Relaxed structures: SnBiTe3

In SnBiTe3, a fraction x of the Sn atoms was replaced by Si. Every composition used one cell of 10 atoms with 2 of these sites, and the atoms and the lattice relaxed.

SnBiTe3 (P-31m), relaxed in r2SCAN+rVV10 (VASP):
{"group": "P-31m", "cell": {"a": 7.512, "c": 7.424}, "sites": [["Bi", "2c", "1/3", "2/3", 0], ["Sn", "2e", 0, 0, 0.1842], ["Te", "6k", 0, 0.3565, 0.2796]]}

SnBiTe3 (P-31m), relaxed in vdW-DF-C09 (SIESTA):
{"group": "P-31m", "cell": {"a": 7.542, "c": 7.142}, "sites": [["Bi", "2c", "1/3", "2/3", 0], ["Sn", "2e", 0, 0, 0.193], ["Te", "6k", 0, 0.3598, 0.2939]]}

SnSiBi2Te6 (P31m), relaxed in rev-vdW-DF2 (Quantum ESPRESSO):
{"group": "P31m", "cell": {"a": 7.438, "c": 7.225}, "sites": [["Bi", "2b", "1/3", "2/3", 0.0004], ["Si", "1a", 0, 0, 0.1819], ["Sn", "1a", 0, 0, 0.8288], ["Te", "3c", 0, 0.3284, 0.2826], ["Te", "3c", 0, 0.6407, 0.7135]]}

SnSiBi2Te6 (P31m), relaxed in vdW-DF-C09 (SIESTA):
{"group": "P31m", "cell": {"a": 7.417, "c": 7.114}, "sites": [["Bi", "2b", "1/3", "2/3", 0.0012], ["Si", "1a", 0, 0, 0.1844], ["Sn", "1a", 0, 0, 0.8255], ["Te", "3c", 0, 0.3301, 0.2884], ["Te", "3c", 0, 0.639, 0.7075]]}

SiBiTe3 (P-31m), relaxed in r2SCAN+rVV10 (VASP):
{"group": "P-31m", "cell": {"a": 7.301, "c": 7.331}, "sites": [["Bi", "2c", "1/3", "2/3", 0], ["Si", "2e", 0, 0, 0.1578], ["Te", "6k", 0, 0.3263, 0.2719]]}

SiBiTe3 (P-31m), relaxed in rev-vdW-DF2 (Quantum ESPRESSO):
{"group": "P-31m", "cell": {"a": 7.324, "c": 7.211}, "sites": [["Bi", "2c", "1/3", "2/3", 0], ["Si", "2e", 0, 0, 0.1614], ["Te", "6k", 0, 0.3286, 0.279]]}

SiBiTe3 (P-31m), relaxed in vdW-DF-C09 (SIESTA):
{"group": "P-31m", "cell": {"a": 7.295, "c": 7.113}, "sites": [["Bi", "2c", "1/3", "2/3", 0], ["Si", "2e", 0, 0, 0.1643], ["Te", "6k", 0, 0.3307, 0.2846]]}
